Computed properties of Ag4Hg2SiGeS8 (Pm)

This crystal was modelled from Ag2HgSiS4 (Pmn21; itself a constructed crystal) by replacing 50% of the Si by Ge in an ordered pattern.

Method
HSE06: hybrid DFT (VASP), gave the structure
r2SCAN: meta-GGA DFT (VASP), relaxed for itself

Computing times, on virtual CPUs of a shared Intel Xeon server
Method | k-points | One run
HSE06 (VASP) | 2×2×2 | 5.4 min on 12 CPUs
r2SCAN (VASP) | 3×4×4 | 3.7 min on 4 CPUs
r2SCAN+rVV10 (VASP) | 3×4×4 | 5.4 min on 4 CPUs
MS0 (VASP) | 3×4×4 | 3.8 min on 4 CPUs
HSE12s (VASP) | 2×2×2 | 4 min on 16 CPUs
One run is the wall time to compute the 16-atom cell from scratch, at fixed geometry with those k-points, plus any analysis of its bands, orbitals and charges, which differs between methods. Semilocal runs correct the energies, forces and stresses of HSE06 (VASP) for a coarse k-mesh, and a single run's time leaves them out.

Spin-orbit coupling is left out of the properties listed below, though the crystal holds Hg. The formation energy's elemental references include the S8 molecule. Optical values are for the mean permittivity over polarisations, from direct transitions, broadened by 0.1 eV or more, and lack excitons, local fields and phonons. They have a k-mesh of their own (4×6×6), which can leave them a few per cent off. For HSE06 they come from its own bands, often on a coarser mesh. The onset of absorption is not the band gap. In tests on known crystals, it was typically 23% too low in PBEsol and 8% too low in r2SCAN, but 9% too high with the hybrid HSE06. The HSE06 k-mesh is coarse, which can put its gap about 0.1 eV off.

Structure
data_Ag4Hg2SiGeS8
_symmetry_space_group_name_H-M 'Pm'
_symmetry_Int_Tables_number 6
_cell_length_a 6.65
_cell_length_b 7.766
_cell_length_c 7.105
_cell_angle_alpha 90
_cell_angle_beta 90.15
_cell_angle_gamma 90
loop_
_atom_site_label
_atom_site_fract_x
_atom_site_fract_y
_atom_site_fract_z
Ge1 0.014 0 0.6712
Si1 0.5163 0.5 0.3276
S1 0.1264 0 0.3781
S2 0.6286 0.5 0.6079
S3 0.6801 0 0.6832
S4 0.1959 0.5 0.3207
S5 0.1214 0.2312 0.8278
S6 0.6188 0.2776 0.1775
Ag1 0.9996 0.2484 0.1697
Ag2 0.5023 0.2614 0.8317
Hg1 0.513 0 0.3625
Hg2 0.0153 0.5 0.6355

Properties
Band gap (eV): HSE06 gives 1.60, r2SCAN gives 0.79
Formation energy (eV/atom): HSE06 gives −0.368, r2SCAN gives −0.363
Volume per atom (Å³): HSE06 gives 22.93, r2SCAN gives 22.74
Onset of strong absorption (10 per μm), in eV: HSE06 gives 3.16, r2SCAN gives 2.35

In HSE06 the gap is direct; the valence edge is mainly S p and Ag d. WC in the program Quantum ESPRESSO disagrees on the band gap, giving 0.37 eV.

Stability
At 0 K, the machine-learned potential MACE-MPA-0 finds no imaginary vibration in a supercell of 32 atoms.